Relaxed surfaces of Rh (Amm2)

Miller indices refer to the conventional cell with roughly a = 34.6 Å, b = 2.7 Å, c = 13.9 Å. A slab's termination, or an adsorbate's site, needn't be the most stable one. Unless it was free, the lattice is the bulk crystal's, which may come from another functional.

A (100) slab (Rh92), relaxed in r2SCAN:
92
Lattice="2.6834 0 0 0 13.9478 0 0 0 48.9795" pbc="T T F"
Rh 0 0.121 7.169
Rh 0 1.591 9.115
Rh 1.342 13.074 9.109
Rh 1.342 3.86 9.171
Rh 0 6.165 9.177
Rh 1.342 8.479 9.18
Rh 0 10.775 9.167
Rh 1.342 2.282 11.308
Rh 0 4.608 11.332
Rh 1.342 6.933 11.332
Rh 0 9.261 11.333
Rh 1.342 11.587 11.323
Rh 0 13.908 11.298
Rh 1.342 0.747 13.49
Rh 0 3.074 13.515
Rh 1.342 5.386 13.506
Rh 0 7.708 13.505
Rh 1.342 10.027 13.513
Rh 0 12.362 13.487
Rh 0 1.509 15.699
Rh 1.342 3.837 15.71
Rh 0 6.163 15.714
Rh 1.342 8.49 15.709
Rh 0 10.818 15.702
Rh 1.342 13.138 15.696
Rh 1.342 2.286 17.9
Rh 0 4.613 17.903
Rh 1.342 6.941 17.902
Rh 0 9.265 17.905
Rh 1.342 11.588 17.901
Rh 0 13.911 17.899
Rh 1.342 0.741 20.096
Rh 0 3.066 20.1
Rh 1.342 5.388 20.102
Rh 0 7.713 20.099
Rh 1.342 10.039 20.098
Rh 0 12.364 20.096
Rh 0 1.513 22.286
Rh 1.342 3.838 22.289
Rh 0 6.166 22.288
Rh 1.342 8.49 22.287
Rh 0 10.814 22.286
Rh 1.342 13.137 22.285
Rh 1.342 2.289 24.489
Rh 0 4.614 24.49
Rh 1.342 6.938 24.491
Rh 0 9.263 24.49
Rh 1.342 11.588 24.489
Rh 0 13.912 24.489
Rh 0 1.516 26.692
Rh 1.342 3.84 26.693
Rh 0 6.163 26.694
Rh 1.342 8.487 26.693
Rh 0 10.812 26.691
Rh 1.342 13.139 26.691
Rh 1.342 0.739 28.88
Rh 0 3.065 28.881
Rh 1.342 5.39 28.883
Rh 0 7.714 28.884
Rh 1.342 10.039 28.88
Rh 0 12.362 28.878
Rh 1.342 2.291 31.074
Rh 0 4.615 31.078
Rh 1.342 6.937 31.081
Rh 0 9.26 31.08
Rh 1.342 11.586 31.076
Rh 0 13.915 31.077
Rh 0 1.516 33.27
Rh 1.342 3.845 33.277
Rh 0 6.164 33.283
Rh 1.342 8.483 33.281
Rh 0 10.811 33.269
Rh 1.342 13.137 33.265
Rh 1.342 0.735 35.474
Rh 0 3.053 35.467
Rh 1.342 5.388 35.492
Rh 0 7.721 35.49
Rh 1.342 10.048 35.465
Rh 0 12.36 35.473
Rh 1.342 2.287 37.646
Rh 1.342 11.582 37.647
Rh 0 13.907 37.647
Rh 0 4.613 37.657
Rh 1.342 6.934 37.682
Rh 0 9.256 37.672
Rh 0 1.505 39.8
Rh 1.342 3.801 39.813
Rh 0 10.834 39.809
Rh 1.342 13.139 39.803
Rh 0 6.1 39.871
Rh 1.342 8.565 39.864
Rh 1.342 7.095 41.81

A (101) slab (Rh92), relaxed in r2SCAN with the first 44 atoms held:
92
Lattice="2.6834 0 0 0 37.3421 0 0 0 28.5605" pbc="T T F"
Rh 0 3.097 11.455
Rh 1.342 33.45 11.769
Rh 0 5.639 12.054
Rh 1.342 7.815 12.105
Rh 0 26.473 12.072
Rh 1.342 24.14 12.178
Rh 0 21.821 12.276
Rh 1.342 19.495 12.375
Rh 1.342 36.069 12.388
Rh 0 17.169 12.48
Rh 1.342 14.85 12.577
Rh 0 12.516 12.675
Rh 0 29.097 12.688
Rh 1.342 10.222 12.826
Rh 1.342 1.36 12.989
Rh 0 31.701 13.31
Rh 1.342 3.94 13.639
Rh 0 34.318 13.924
Rh 1.342 27.342 14.229
Rh 1.342 6.58 14.293
Rh 0 25.009 14.334
Rh 1.342 22.688 14.432
Rh 0 20.358 14.534
Rh 0 36.942 14.537
Rh 1.342 18.029 14.634
Rh 0 15.687 14.738
Rh 1.342 13.372 14.836
Rh 1.342 29.962 14.846
Rh 0 11.045 14.921
Rh 0 2.214 15.168
Rh 1.342 32.573 15.464
Rh 0 4.821 15.774
Rh 1.342 35.193 16.078
Rh 0 7.439 16.373
Rh 0 28.211 16.387
Rh 1.342 25.879 16.49
Rh 0 23.562 16.587
Rh 1.342 0.456 16.697
Rh 1.342 21.233 16.688
Rh 0 18.908 16.785
Rh 1.342 16.581 16.901
Rh 1.342 11.954 17.03
Rh 0 14.277 16.995
Rh 0 30.834 17.001
Rh 0 1.306 7.306
Rh 0 3.877 7.891
Rh 1.342 34.318 8.209
Rh 1.342 36.885 8.671
Rh 0 29.943 9.144
Rh 1.342 2.173 9.349
Rh 0 32.553 9.579
Rh 1.342 4.813 9.935
Rh 1.342 25.566 9.985
Rh 0 23.298 10.061
Rh 1.342 20.956 10.164
Rh 0 18.644 10.255
Rh 0 35.199 10.254
Rh 1.342 16.337 10.361
Rh 0 14.016 10.475
Rh 1.342 28.177 10.506
Rh 0 9.497 10.643
Rh 1.342 11.761 10.552
Rh 0 0.461 10.853
Rh 1.342 30.854 11.166
Rh 1.342 3.034 17.306
Rh 0 33.438 17.61
Rh 1.342 5.72 17.947
Rh 0 36.026 18.226
Rh 1.342 8.214 18.453
Rh 0 10.344 18.539
Rh 1.342 29.083 18.531
Rh 0 26.752 18.633
Rh 1.342 24.438 18.732
Rh 0 22.113 18.826
Rh 0 1.345 18.896
Rh 1.342 19.788 18.937
Rh 0 17.472 19.016
Rh 1.342 15.127 19.125
Rh 1.342 31.694 19.127
Rh 0 3.979 19.302
Rh 0 12.772 19.271
Rh 1.342 34.323 19.815
Rh 1.342 36.913 20.258
Rh 0 29.925 20.672
Rh 0 25.305 20.847
Rh 1.342 27.635 20.755
Rh 1.342 22.982 20.948
Rh 0 20.666 21.046
Rh 1.342 18.325 21.141
Rh 0 16.04 21.242
Rh 0 32.529 21.168
Rh 1.342 13.767 21.284

A (100) slab (Rh46), relaxed in r2SCAN with the first 33 atoms held:
46
Lattice="2.6834 0 0 1.3417 6.9739 0 0 0 47.0357" pbc="T T F"
Rh 1.342 0.751 13.51
Rh 2.683 3.068 13.519
Rh 1.342 5.385 13.488
Rh 2.683 1.513 15.712
Rh 1.342 3.844 15.707
Rh 2.683 6.163 15.7
Rh 1.342 2.291 17.905
Rh 2.683 4.615 17.904
Rh 1.342 6.94 17.897
Rh 1.342 0.742 20.097
Rh 2.683 3.068 20.103
Rh 1.342 5.392 20.098
Rh 2.683 1.518 22.286
Rh 1.342 3.843 22.289
Rh 2.683 6.168 22.286
Rh 1.342 2.292 24.49
Rh 2.683 4.618 24.49
Rh 1.342 6.94 24.49
Rh 2.683 1.518 26.693
Rh 1.342 3.843 26.691
Rh 2.683 6.168 26.694
Rh 1.342 0.742 28.882
Rh 2.683 3.068 28.877
Rh 1.342 5.392 28.881
Rh 1.342 2.291 31.075
Rh 2.683 4.615 31.076
Rh 1.342 6.94 31.082
Rh 2.683 1.513 33.268
Rh 1.342 3.844 33.273
Rh 2.683 6.163 33.28
Rh 1.342 0.751 35.47
Rh 2.683 3.068 35.46
Rh 1.342 5.385 35.492
Rh 2.683 0.114 7.17
Rh 2.683 1.574 9.127
Rh 2.683 6.11 9.123
Rh 1.342 3.824 9.167
Rh 1.342 2.281 11.316
Rh 2.683 4.609 11.326
Rh 1.342 6.933 11.315
Rh 1.342 2.293 37.648
Rh 1.342 6.943 37.649
Rh 2.683 4.612 37.657
Rh 2.683 1.517 39.801
Rh 1.342 3.84 39.807
Rh 2.683 6.167 39.802

A (102) slab (Rh92), relaxed in r2SCAN with the first 46 atoms held:
92
Lattice="2.6834 0 0 1.3417 35.3346 0 0 0 29.5492" pbc="T T F"
Rh 2.683 9.583 11.632
Rh 2.683 1.138 11.804
Rh 2.683 32.021 11.865
Rh 1.342 11.88 11.961
Rh 1.342 27.564 11.961
Rh 2.683 23.11 12.07
Rh 2.683 14.186 12.283
Rh 1.342 16.491 12.611
Rh 2.683 18.789 12.94
Rh 2.683 34.473 12.938
Rh 1.342 30.012 13.046
Rh 1.342 5.413 13.239
Rh 2.683 25.561 13.156
Rh 1.342 21.102 13.263
Rh 2.683 7.716 13.581
Rh 1.342 10.009 13.909
Rh 1.342 1.601 14.007
Rh 1.342 32.468 14.138
Rh 2.683 12.331 14.236
Rh 2.683 28.016 14.242
Rh 1.342 23.568 14.349
Rh 1.342 14.639 14.563
Rh 2.683 16.948 14.89
Rh 1.342 19.248 15.219
Rh 1.342 34.944 15.213
Rh 2.683 30.477 15.33
Rh 1.342 26.015 15.437
Rh 2.683 5.92 15.479
Rh 2.683 21.561 15.542
Rh 1.342 8.21 15.87
Rh 2.683 10.493 16.199
Rh 2.683 2 16.268
Rh 2.683 32.957 16.403
Rh 1.342 12.802 16.511
Rh 1.342 28.475 16.52
Rh 2.683 24.024 16.629
Rh 1.342 4.13 16.716
Rh 2.683 15.105 16.841
Rh 1.342 17.413 17.169
Rh 1.342 0.039 17.515
Rh 2.683 19.709 17.497
Rh 1.342 30.942 17.603
Rh 2.683 26.478 17.714
Rh 1.342 22.02 17.823
Rh 1.342 6.364 17.866
Rh 2.683 8.647 18.137
Rh 2.683 0.073 7.359
Rh 2.683 31.028 7.44
Rh 2.683 33.491 8.377
Rh 1.342 29.085 8.565
Rh 1.342 4.718 8.738
Rh 2.683 24.606 8.741
Rh 2.683 6.932 9.1
Rh 1.342 9.156 9.421
Rh 1.342 0.632 9.481
Rh 2.683 27.095 9.646
Rh 1.342 31.56 9.606
Rh 2.683 11.459 9.725
Rh 2.683 2.796 9.831
Rh 1.342 22.631 9.842
Rh 1.342 13.746 10.045
Rh 2.683 16.037 10.376
Rh 1.342 18.337 10.696
Rh 1.342 33.985 10.689
Rh 2.683 29.535 10.804
Rh 1.342 25.119 10.899
Rh 2.683 20.636 10.963
Rh 2.683 4.959 11.058
Rh 1.342 7.266 11.33
Rh 1.342 10.978 18.445
Rh 1.342 2.39 18.602
Rh 1.342 33.36 18.728
Rh 2.683 13.275 18.785
Rh 2.683 28.91 18.782
Rh 1.342 24.494 18.883
Rh 1.342 15.576 19.104
Rh 2.683 17.878 19.436
Rh 2.683 0.456 19.692
Rh 1.342 20.177 19.752
Rh 2.683 31.371 19.839
Rh 2.683 6.93 20.033
Rh 1.342 26.932 20.033
Rh 2.683 22.492 20.082
Rh 1.342 9.174 20.386
Rh 2.683 11.433 20.689
Rh 1.342 13.745 21.023
Rh 1.342 29.404 20.951
Rh 2.683 24.941 21.123
Rh 2.683 16.036 21.345
Rh 1.342 18.341 21.675
Rh 2.683 20.618 21.995
Rh 1.342 22.917 22.263

A (101) slab (Rh92), relaxed in r2SCAN with the first 34 atoms held:
92
Lattice="2.6834 0 0 0 37.3421 0 0 0 27.0318" pbc="T T F"
Rh 1.342 9.911 11.147
Rh 1.342 26.492 11.16
Rh 0 7.617 11.297
Rh 0 36.098 11.46
Rh 1.342 29.096 11.781
Rh 0 1.336 12.11
Rh 1.342 31.714 12.395
Rh 0 24.737 12.7
Rh 0 3.975 12.764
Rh 1.342 22.404 12.806
Rh 0 20.083 12.903
Rh 1.342 17.753 13.005
Rh 1.342 34.337 13.008
Rh 0 15.424 13.106
Rh 1.342 13.082 13.21
Rh 0 10.767 13.307
Rh 0 27.358 13.317
Rh 1.342 8.44 13.393
Rh 1.342 36.952 13.639
Rh 0 29.968 13.935
Rh 1.342 2.217 14.245
Rh 0 32.588 14.55
Rh 1.342 4.834 14.845
Rh 1.342 25.606 14.858
Rh 0 23.275 14.961
Rh 1.342 20.957 15.059
Rh 0 18.628 15.159
Rh 0 35.193 15.168
Rh 1.342 16.303 15.256
Rh 0 13.976 15.372
Rh 0 9.349 15.501
Rh 1.342 11.672 15.466
Rh 1.342 28.229 15.472
Rh 0 0.466 15.792
Rh 0 34.345 7.293
Rh 1.342 27.354 7.61
Rh 0 36.906 7.876
Rh 1.342 29.961 8.166
Rh 0 2.115 8.445
Rh 1.342 20.698 8.546
Rh 0 22.964 8.464
Rh 0 18.362 8.645
Rh 1.342 16.051 8.738
Rh 1.342 32.551 8.661
Rh 0 13.751 8.842
Rh 0 9.183 9.018
Rh 1.342 11.435 8.955
Rh 0 25.577 8.968
Rh 1.342 6.928 9.081
Rh 1.342 35.185 9.354
Rh 0 28.235 9.651
Rh 1.342 0.484 9.967
Rh 0 30.874 10.236
Rh 1.342 3.06 10.516
Rh 0 5.247 10.53
Rh 1.342 23.893 10.539
Rh 0 21.542 10.667
Rh 1.342 19.217 10.76
Rh 0 16.895 10.859
Rh 0 33.458 10.856
Rh 1.342 14.575 10.971
Rh 0 12.262 11.06
Rh 1.342 30.843 16.093
Rh 0 3.047 16.394
Rh 1.342 33.408 16.713
Rh 0 5.632 16.953
Rh 0 26.484 17.001
Rh 1.342 7.804 17.075
Rh 1.342 24.151 17.105
Rh 0 21.838 17.203
Rh 1.342 19.516 17.297
Rh 1.342 36.042 17.299
Rh 0 17.194 17.409
Rh 1.342 14.881 17.49
Rh 0 12.552 17.59
Rh 0 29.087 17.6
Rh 1.342 10.23 17.755
Rh 1.342 1.367 17.953
Rh 0 31.726 18.303
Rh 1.342 3.939 18.477
Rh 0 34.322 18.78
Rh 1.342 27.322 19.146
Rh 1.342 6.352 19.16
Rh 0 25.035 19.226
Rh 1.342 22.706 19.319
Rh 0 36.925 19.334
Rh 0 20.386 19.42
Rh 1.342 18.075 19.519
Rh 0 15.738 19.613
Rh 1.342 29.925 19.645
Rh 1.342 13.456 19.719
Rh 0 11.193 19.772

A (001) slab (Rh92), relaxed in r2SCAN with the first 57 atoms held:
92
Lattice="2.6834 0 0 0 34.6395 0 0 0 31.4073" pbc="T T F"
Rh 0 8.542 11.836
Rh 0 15.116 11.841
Rh 0 19.523 11.841
Rh 0 26.098 11.836
Rh 0 1.963 11.893
Rh 0 32.676 11.893
Rh 1.342 4.148 12.61
Rh 1.342 10.735 12.614
Rh 1.342 17.32 12.615
Rh 1.342 23.905 12.614
Rh 1.342 30.492 12.61
Rh 0 6.349 13.391
Rh 0 12.933 13.391
Rh 0 21.707 13.391
Rh 0 28.29 13.391
Rh 1.342 1.944 14.144
Rh 1.342 32.696 14.144
Rh 1.342 8.537 14.167
Rh 1.342 15.119 14.166
Rh 1.342 19.521 14.166
Rh 1.342 26.103 14.167
Rh 0 4.134 14.934
Rh 0 10.734 14.938
Rh 0 17.32 14.941
Rh 0 23.906 14.938
Rh 0 30.505 14.934
Rh 1.342 6.318 15.708
Rh 1.342 12.928 15.715
Rh 1.342 21.711 15.715
Rh 1.342 28.322 15.708
Rh 0 2 16.439
Rh 0 32.64 16.439
Rh 0 8.53 16.486
Rh 0 15.116 16.491
Rh 0 19.524 16.491
Rh 0 26.11 16.486
Rh 1.342 0 17.299
Rh 1.342 4.167 17.275
Rh 1.342 10.727 17.263
Rh 1.342 17.32 17.263
Rh 1.342 23.912 17.263
Rh 1.342 30.472 17.275
Rh 0 6.34 18.048
Rh 0 12.927 18.038
Rh 0 21.712 18.038
Rh 0 28.3 18.048
Rh 1.342 8.542 18.81
Rh 1.342 15.116 18.815
Rh 1.342 19.523 18.815
Rh 1.342 26.098 18.81
Rh 1.342 1.963 18.867
Rh 1.342 32.676 18.867
Rh 0 4.148 19.584
Rh 0 10.735 19.588
Rh 0 17.32 19.589
Rh 0 23.905 19.588
Rh 0 30.492 19.584
Rh 0 2.108 7.32
Rh 0 32.531 7.32
Rh 1.342 4.215 8.019
Rh 1.342 30.424 8.019
Rh 0 6.352 8.809
Rh 0 28.287 8.809
Rh 1.342 2.025 9.498
Rh 1.342 32.615 9.498
Rh 1.342 8.548 9.561
Rh 1.342 26.091 9.561
Rh 0 0 10.308
Rh 0 4.19 10.326
Rh 0 10.726 10.334
Rh 0 23.913 10.334
Rh 0 30.45 10.326
Rh 1.342 6.353 11.095
Rh 1.342 12.917 11.103
Rh 1.342 21.722 11.103
Rh 1.342 28.286 11.095
Rh 1.342 6.362 20.336
Rh 1.342 28.277 20.336
Rh 1.342 12.934 20.355
Rh 1.342 21.706 20.355
Rh 0 8.556 21.098
Rh 0 15.125 21.115
Rh 0 19.514 21.115
Rh 0 26.084 21.098
Rh 1.342 10.749 21.867
Rh 1.342 17.32 21.899
Rh 1.342 23.891 21.867
Rh 0 12.945 22.64
Rh 0 21.694 22.64
Rh 1.342 15.112 23.405
Rh 1.342 19.527 23.405
Rh 0 17.32 24.118

A (704) slab (Rh184), relaxed in r2SCAN with the first 74 atoms held:
184
Lattice="2.6834 0 0 1.3417 84.7508 0 0 0 25.4463" pbc="T T F"
Rh 1.342 22.594 10.692
Rh 1.342 30.608 10.665
Rh 1.342 38.675 10.673
Rh 2.683 1.906 10.989
Rh 2.683 4.589 10.993
Rh 2.683 7.28 10.99
Rh 2.683 9.957 10.996
Rh 2.683 12.645 11.004
Rh 2.683 15.344 10.989
Rh 2.683 17.956 10.991
Rh 1.342 67.863 10.972
Rh 1.342 75.902 10.98
Rh 1.342 83.964 10.988
Rh 2.683 28.351 11.303
Rh 2.683 36.441 11.299
Rh 2.683 65.61 11.537
Rh 2.683 73.661 11.615
Rh 2.683 81.717 11.625
Rh 1.342 26.12 11.927
Rh 1.342 34.197 11.93
Rh 1.342 42.258 11.938
Rh 1.342 44.953 11.937
Rh 1.342 47.63 11.946
Rh 1.342 50.319 11.944
Rh 1.342 53.013 11.94
Rh 1.342 58.379 11.948
Rh 1.342 61.064 11.933
Rh 1.342 55.702 11.955
Rh 1.342 71.427 12.241
Rh 1.342 79.48 12.251
Rh 2.683 23.875 12.544
Rh 2.683 31.956 12.557
Rh 2.683 40.011 12.576
Rh 1.342 0.553 12.89
Rh 1.342 3.247 12.887
Rh 1.342 5.928 12.891
Rh 1.342 8.613 12.896
Rh 1.342 11.304 12.899
Rh 1.342 14.005 12.88
Rh 1.342 16.666 12.922
Rh 2.683 69.177 12.871
Rh 2.683 77.235 12.884
Rh 1.342 19.384 12.954
Rh 1.342 29.717 13.203
Rh 1.342 37.776 13.201
Rh 1.342 64.47 13.392
Rh 1.342 66.978 13.543
Rh 1.342 74.992 13.515
Rh 1.342 83.059 13.524
Rh 2.683 27.496 13.822
Rh 2.683 35.535 13.83
Rh 2.683 43.597 13.839
Rh 2.683 46.29 13.839
Rh 2.683 48.973 13.843
Rh 2.683 51.663 13.841
Rh 2.683 54.341 13.846
Rh 2.683 59.728 13.84
Rh 2.683 62.34 13.841
Rh 2.683 57.029 13.855
Rh 2.683 80.825 14.149
Rh 2.683 72.735 14.153
Rh 1.342 25.243 14.388
Rh 1.342 33.294 14.466
Rh 1.342 41.35 14.476
Rh 2.683 1.891 14.788
Rh 2.683 4.586 14.787
Rh 2.683 7.263 14.796
Rh 2.683 9.952 14.794
Rh 2.683 12.646 14.79
Rh 2.683 15.335 14.806
Rh 2.683 18.012 14.798
Rh 2.683 20.697 14.783
Rh 1.342 70.504 14.778
Rh 1.342 78.581 14.781
Rh 2.683 1.904 7.267
Rh 2.683 4.592 7.267
Rh 2.683 7.285 7.269
Rh 2.683 9.979 7.279
Rh 2.683 12.625 7.285
Rh 2.683 15.284 7.321
Rh 1.342 73.164 7.307
Rh 1.342 81.271 7.264
Rh 1.342 83.973 7.267
Rh 2.683 60.384 7.531
Rh 2.683 25.717 7.628
Rh 2.683 33.717 7.622
Rh 2.683 70.963 7.893
Rh 2.683 79.082 7.862
Rh 1.342 23.574 8.162
Rh 1.342 31.535 8.189
Rh 1.342 39.574 8.208
Rh 1.342 42.269 8.217
Rh 1.342 44.949 8.216
Rh 1.342 47.641 8.214
Rh 1.342 50.323 8.222
Rh 1.342 52.99 8.224
Rh 1.342 55.675 8.23
Rh 1.342 58.28 8.178
Rh 1.342 68.779 8.482
Rh 1.342 76.84 8.492
Rh 2.683 21.409 8.68
Rh 1.342 64.34 8.688
Rh 2.683 29.322 8.8
Rh 2.683 37.376 8.8
Rh 2.683 74.611 9.038
Rh 1.342 0.565 9.083
Rh 1.342 3.246 9.087
Rh 1.342 5.934 9.084
Rh 1.342 8.619 9.089
Rh 1.342 11.302 9.115
Rh 1.342 13.971 9.118
Rh 1.342 16.654 9.104
Rh 2.683 66.521 9.101
Rh 2.683 82.62 9.082
Rh 2.683 62.124 9.216
Rh 1.342 27.11 9.359
Rh 1.342 35.149 9.357
Rh 1.342 72.348 9.722
Rh 1.342 80.393 9.743
Rh 2.683 40.914 10.033
Rh 2.683 43.612 10.033
Rh 2.683 46.291 10.035
Rh 2.683 48.971 10.039
Rh 2.683 51.656 10.046
Rh 2.683 54.335 10.043
Rh 2.683 24.834 10.06
Rh 2.683 32.881 10.055
Rh 2.683 56.994 10.069
Rh 2.683 59.679 10.053
Rh 2.683 70.093 10.386
Rh 2.683 78.144 10.352
Rh 1.342 20.097 10.477
Rh 1.342 63.43 10.998
Rh 2.683 31.05 15.075
Rh 2.683 39.118 15.077
Rh 2.683 76.319 15.393
Rh 2.683 84.382 15.4
Rh 2.683 65.739 15.459
Rh 2.683 68.277 15.463
Rh 1.342 28.787 15.705
Rh 1.342 36.854 15.715
Rh 1.342 44.935 15.726
Rh 1.342 47.628 15.731
Rh 1.342 52.986 15.748
Rh 1.342 58.327 15.73
Rh 1.342 50.301 15.751
Rh 1.342 55.666 15.754
Rh 1.342 60.992 15.759
Rh 1.342 63.609 15.917
Rh 1.342 74.049 16.084
Rh 1.342 82.126 16.092
Rh 2.683 23.989 16.203
Rh 2.683 26.524 16.386
Rh 2.683 34.585 16.402
Rh 2.683 42.645 16.419
Rh 1.342 5.9 16.61
Rh 1.342 8.608 16.611
Rh 1.342 11.295 16.61
Rh 1.342 13.97 16.618
Rh 1.342 16.666 16.625
Rh 1.342 19.339 16.614
Rh 2.683 71.86 16.642
Rh 2.683 79.885 16.641
Rh 1.342 3.217 16.671
Rh 1.342 21.9 16.651
Rh 1.342 32.342 16.949
Rh 1.342 40.416 16.958
Rh 1.342 69.675 17.214
Rh 2.683 1.018 17.27
Rh 1.342 77.675 17.26
Rh 2.683 30.141 17.565
Rh 2.683 38.21 17.567
Rh 2.683 46.282 17.595
Rh 2.683 48.938 17.561
Rh 2.683 51.639 17.568
Rh 2.683 54.313 17.571
Rh 2.683 57.001 17.572
Rh 2.683 59.624 17.584
Rh 2.683 62.216 17.645
Rh 2.683 75.491 17.821
Rh 2.683 83.576 17.821
Rh 1.342 27.943 18.122
Rh 1.342 36.02 18.137
Rh 1.342 44.095 18.147

A (304) slab (Rh184), relaxed in r2SCAN with the first 107 atoms held:
184
Lattice="2.6834 0 0 1.3417 72.3692 0 0 0 30.6736" pbc="T T F"
Rh 2.683 29.595 11.585
Rh 1.342 42.891 11.565
Rh 2.683 2.607 11.697
Rh 2.683 45.208 11.739
Rh 1.342 63.568 11.849
Rh 1.342 36.584 11.897
Rh 1.342 47.511 11.851
Rh 2.683 49.839 11.943
Rh 1.342 25.177 12.112
Rh 1.342 52.164 12.054
Rh 2.683 54.492 12.162
Rh 2.683 70.55 12.178
Rh 1.342 56.809 12.272
Rh 2.683 32.148 12.436
Rh 2.683 59.14 12.378
Rh 1.342 6.998 12.722
Rh 1.342 39.063 12.722
Rh 1.342 66.122 12.695
Rh 2.683 9.323 12.845
Rh 1.342 0.723 13.015
Rh 1.342 11.637 12.955
Rh 1.342 27.715 12.964
Rh 2.683 41.226 12.966
Rh 2.683 13.979 13.061
Rh 1.342 16.308 13.169
Rh 2.683 61.698 13.224
Rh 2.683 18.638 13.275
Rh 2.683 34.717 13.27
Rh 1.342 20.958 13.386
Rh 2.683 23.291 13.489
Rh 1.342 68.662 13.544
Rh 1.342 3.276 13.846
Rh 1.342 30.267 13.809
Rh 2.683 43.558 13.9
Rh 1.342 45.856 13.955
Rh 2.683 37.229 14.148
Rh 2.683 48.19 14.066
Rh 2.683 64.241 14.073
Rh 1.342 50.508 14.176
Rh 2.683 25.846 14.338
Rh 2.683 52.835 14.279
Rh 1.342 55.16 14.388
Rh 1.342 71.21 14.399
Rh 2.683 57.478 14.499
Rh 1.342 59.812 14.601
Rh 1.342 32.825 14.654
Rh 2.683 7.715 14.903
Rh 2.683 66.787 14.923
Rh 2.683 39.799 15.035
Rh 1.342 10.031 15.077
Rh 2.683 1.407 15.235
Rh 2.683 12.335 15.189
Rh 2.683 28.391 15.187
Rh 1.342 14.663 15.281
Rh 2.683 16.987 15.392
Rh 1.342 62.37 15.45
Rh 1.342 19.316 15.5
Rh 1.342 35.373 15.516
Rh 2.683 21.633 15.61
Rh 1.342 23.964 15.716
Rh 2.683 69.34 15.774
Rh 2.683 30.946 16.033
Rh 2.683 3.886 16.06
Rh 1.342 44.19 16.06
Rh 2.683 46.516 16.183
Rh 1.342 6.049 16.305
Rh 1.342 48.83 16.293
Rh 1.342 64.908 16.302
Rh 1.342 37.916 16.353
Rh 2.683 51.172 16.399
Rh 1.342 53.5 16.507
Rh 1.342 26.521 16.562
Rh 2.683 55.83 16.613
Rh 2.683 71.91 16.608
Rh 1.342 58.151 16.724
Rh 2.683 60.484 16.827
Rh 2.683 33.485 16.882
Rh 1.342 67.46 17.147
Rh 1.342 8.382 17.238
Rh 1.342 40.469 17.184
Rh 2.683 10.68 17.293
Rh 1.342 13.014 17.404
Rh 1.342 29.064 17.411
Rh 1.342 2.053 17.486
Rh 2.683 15.332 17.514
Rh 1.342 17.658 17.617
Rh 2.683 19.983 17.726
Rh 2.683 36.034 17.737
Rh 2.683 63.039 17.676
Rh 1.342 22.302 17.837
Rh 2.683 24.635 17.94
Rh 1.342 70.018 17.992
Rh 2.683 44.907 18.241
Rh 1.342 31.611 18.261
Rh 1.342 4.623 18.373
Rh 1.342 47.224 18.415
Rh 2.683 49.527 18.527
Rh 2.683 65.584 18.525
Rh 2.683 38.6 18.573
Rh 1.342 51.855 18.619
Rh 2.683 54.18 18.73
Rh 2.683 27.193 18.788
Rh 1.342 56.508 18.838
Rh 2.683 0.197 18.854
Rh 2.683 58.825 18.949
Rh 1.342 34.164 19.112
Rh 1.342 61.156 19.054
Rh 2.683 1.129 7.375
Rh 1.342 35.174 7.605
Rh 2.683 69.144 7.869
Rh 2.683 30.781 8.116
Rh 1.342 5.889 8.307
Rh 1.342 37.681 8.418
Rh 2.683 8.13 8.461
Rh 1.342 10.376 8.579
Rh 2.683 71.686 8.569
Rh 2.683 12.697 8.665
Rh 1.342 26.348 8.651
Rh 1.342 14.996 8.765
Rh 2.683 33.296 8.808
Rh 2.683 17.306 8.881
Rh 1.342 19.644 8.992
Rh 2.683 21.907 9.11
Rh 1.342 67.314 9.171
Rh 1.342 28.901 9.324
Rh 1.342 1.889 9.433
Rh 2.683 4.078 9.578
Rh 2.683 35.853 9.718
Rh 2.683 62.86 9.757
Rh 2.683 24.469 9.851
Rh 1.342 69.878 9.974
Rh 1.342 31.472 10.232
Rh 2.683 65.433 10.437
Rh 2.683 38.433 10.536
Rh 2.683 6.351 10.589
Rh 1.342 8.675 10.648
Rh 2.683 11.02 10.74
Rh 2.683 0.026 10.822
Rh 2.683 27.068 10.752
Rh 1.342 13.328 10.86
Rh 2.683 15.648 10.954
Rh 1.342 17.968 11.064
Rh 1.342 34.014 11.064
Rh 1.342 61.002 11.051
Rh 2.683 20.291 11.18
Rh 1.342 22.644 11.261
Rh 2.683 67.974 11.355
Rh 2.683 9.14 19.343
Rh 2.683 41.048 19.322
Rh 2.683 68.111 19.358
Rh 1.342 11.403 19.494
Rh 2.683 2.754 19.576
Rh 2.683 13.688 19.587
Rh 1.342 43.164 19.594
Rh 1.342 16.025 19.695
Rh 2.683 29.754 19.679
Rh 2.683 18.339 19.804
Rh 1.342 36.763 19.812
Rh 1.342 20.662 19.91
Rh 1.342 63.719 19.876
Rh 2.683 22.993 20.025
Rh 1.342 25.285 20.147
Rh 2.683 70.676 20.166
Rh 2.683 32.295 20.363
Rh 1.342 45.519 20.547
Rh 2.683 47.878 20.611
Rh 1.342 50.222 20.713
Rh 2.683 52.537 20.837
Rh 1.342 66.261 20.79
Rh 1.342 27.85 20.882
Rh 1.342 54.86 20.939
Rh 2.683 57.184 21.052
Rh 1.342 59.503 21.149
Rh 2.683 61.839 21.259
Rh 1.342 68.821 21.461
Rh 2.683 64.378 22.062
Rh 2.683 46.329 22.64
Rh 1.342 48.596 22.802
Rh 2.683 50.88 22.906
Rh 1.342 53.216 23.02
Rh 2.683 55.529 23.126
Rh 1.342 57.856 23.236
Rh 2.683 60.154 23.34
Rh 1.342 62.469 23.389
